Relaxed surfaces of SrPdO3 (Pbca)

Miller indices refer to the conventional cell with roughly a = 5.4 Å, b = 10.6 Å, c = 9.4 Å. A slab's termination, or an adsorbate's site, needn't be the most stable one. Unless it was free, the lattice is the bulk crystal's, which may come from another functional.

A (112) slab (96 O, 32 Pd and 32 Sr atoms), relaxed in r2SCAN+rVV10 with the first 80 atoms held:
160
Lattice="11.8982 0 0 -4.8308 13.3988 0 0 0 30.6604" pbc="T T F"
Pd 4.54 1.658 12.004
Sr 6.566 4.042 12.137
O -2.164 7.378 12.093
O 5.558 6.409 12.183
O 0.302 13.168 12.241
O 9.276 4.417 12.609
Sr 7.773 0.136 12.705
O -3.372 10.141 12.692
Pd 9.876 2.53 12.848
Pd -1.601 9.164 12.784
O 0.151 8.216 12.905
O 3.193 8.215 12.913
Sr 6.441 11.567 12.946
O 2.768 1.59 12.977
O 10.484 0.615 13.07
Sr 7.649 7.661 13.514
O -1.057 10.971 13.513
O 1.986 10.979 13.512
O 1.56 4.344 13.585
Pd 3.735 10.026 13.638
Pd 3.332 3.372 13.673
O 5.507 9.055 13.727
O 5.082 2.42 13.799
O 8.124 2.428 13.798
Sr -0.581 5.737 13.798
O -3.417 12.783 14.242
O 4.3 11.809 14.335
Sr 0.627 1.832 14.365
O 3.874 5.183 14.398
O 6.917 5.182 14.406
Pd 8.669 4.235 14.527
Pd -2.809 10.869 14.463
O 10.439 3.258 14.619
Sr -0.706 13.263 14.607
O -2.209 8.982 14.703
O 6.765 0.231 15.071
O 1.51 6.989 15.129
O 9.232 6.021 15.218
Sr 0.502 9.357 15.174
Pd 2.528 11.741 15.308
Pd 2.124 5.077 15.353
O 7.319 10.797 15.442
Sr 4.15 7.461 15.486
O 3.142 9.828 15.532
O 2.718 3.188 15.59
O 10.942 0.161 16.041
O 6.861 7.836 15.958
Sr 5.358 3.555 16.054
Pd -4.017 12.583 16.133
Pd 7.461 5.949 16.197
Sr 8.856 1.587 16.295
O 0.352 5.009 16.326
O -2.265 11.635 16.254
O 0.778 11.634 16.262
O 8.069 4.034 16.419
O 1.358 0.991 16.862
O 4.401 0.999 16.861
O -0.855 7.763 16.934
Sr 5.233 11.08 16.863
Pd 6.151 0.047 16.987
Pd 0.917 6.791 17.022
O 2.666 5.839 17.148
O 5.709 5.847 17.147
Sr -2.997 9.156 17.147
O 3.092 12.474 17.076
O -1.001 2.803 17.591
O 6.715 1.829 17.684
Sr -1.789 5.251 17.714
O 1.459 8.602 17.747
Pd 11.505 0.889 17.812
O 4.501 8.601 17.755
Pd 6.253 7.654 17.876
Sr 1.709 3.283 17.956
O 8.024 6.677 17.968
O 7.274 12.401 18.052
O 4.35 3.65 18.42
O -0.906 10.408 18.478
Sr -1.914 12.776 18.523
O 6.816 9.44 18.567
Pd 4.943 1.761 18.657
O 4.01 11.824 7.908
O 6.542 0.187 8.46
Pd 2.257 11.641 8.717
Sr 9.028 0.558 8.867
O -0.008 3.909 8.953
O 2.584 9.807 9.014
O -0.242 0.904 9.238
Sr 4.896 10.043 9.33
O -1.121 6.667 9.423
O -3.448 10.811 9.399
Pd 0.734 5.575 9.483
Pd -4.458 12.384 9.454
O 2.42 4.775 9.701
O 0.432 11.624 9.676
Sr -2.972 8.429 9.835
O 7.561 5.322 10.102
Pd 6.155 6.573 10.184
O 1.344 7.418 10.23
O 4.432 7.592 10.168
Pd 5.788 0.029 10.276
O 3.96 0.891 10.254
Sr 1.79 2.496 10.254
Sr 9.896 4.427 10.254
O 5.68 12.409 10.407
O 2.73 12.455 10.42
O 6.691 8.457 10.868
O -0.972 9.359 10.898
O 9.357 1.796 11.022
O 6.331 1.785 11.131
Pd -0.396 7.415 11.107
Sr -1.652 11.894 11.072
Pd 11.109 0.808 11.161
Sr 1.631 9.769 11.231
O -3.884 13.173 11.217
O 0.131 5.523 11.333
O 4.351 10.212 11.724
O 3.947 3.576 11.786
Sr 2.945 5.955 11.762
O -0.226 2.567 11.894
Pd 4.955 8.316 11.943
Pd -0.303 8.501 18.717
O 9.709 0.852 18.766
O 0.301 6.605 18.936
Sr 1.707 10.863 18.898
O 0.705 13.241 18.874
O 4.521 11.294 19.328
O 8.536 3.644 19.443
Sr 3.021 7.049 19.43
O 3.152 1.634 19.529
Pd 10.272 2.611 19.5
O 0.126 1.623 19.639
Sr 6.304 4.923 19.588
Pd 5.048 9.403 19.553
O 5.625 7.458 19.763
O -2.039 8.361 19.792
O 1.922 4.362 20.24
O -1.028 4.409 20.253
Sr 7.693 0.923 20.406
O 5.523 2.528 20.406
Pd 3.695 3.39 20.384
O 3.308 9.4 20.43
Sr 6.654 12.391 20.406
O 0.22 9.226 20.492
Pd -1.503 10.244 20.476
O -2.909 11.496 20.558
Sr 7.624 8.389 20.825
O 4.22 5.194 20.984
O 2.232 12.042 20.959
Pd 9.11 4.434 21.206
O 5.773 10.15 21.237
Pd 3.918 11.242 21.178
O 8.1 6.007 21.261
Sr -0.244 6.775 21.33
O 9.725 2.515 21.422
O 2.068 7.011 21.646
O 4.66 12.909 21.708
Sr 0.455 2.861 21.794
Pd 2.395 5.177 21.944
O 2.941 3.232 22.2
O 0.642 4.993 22.752
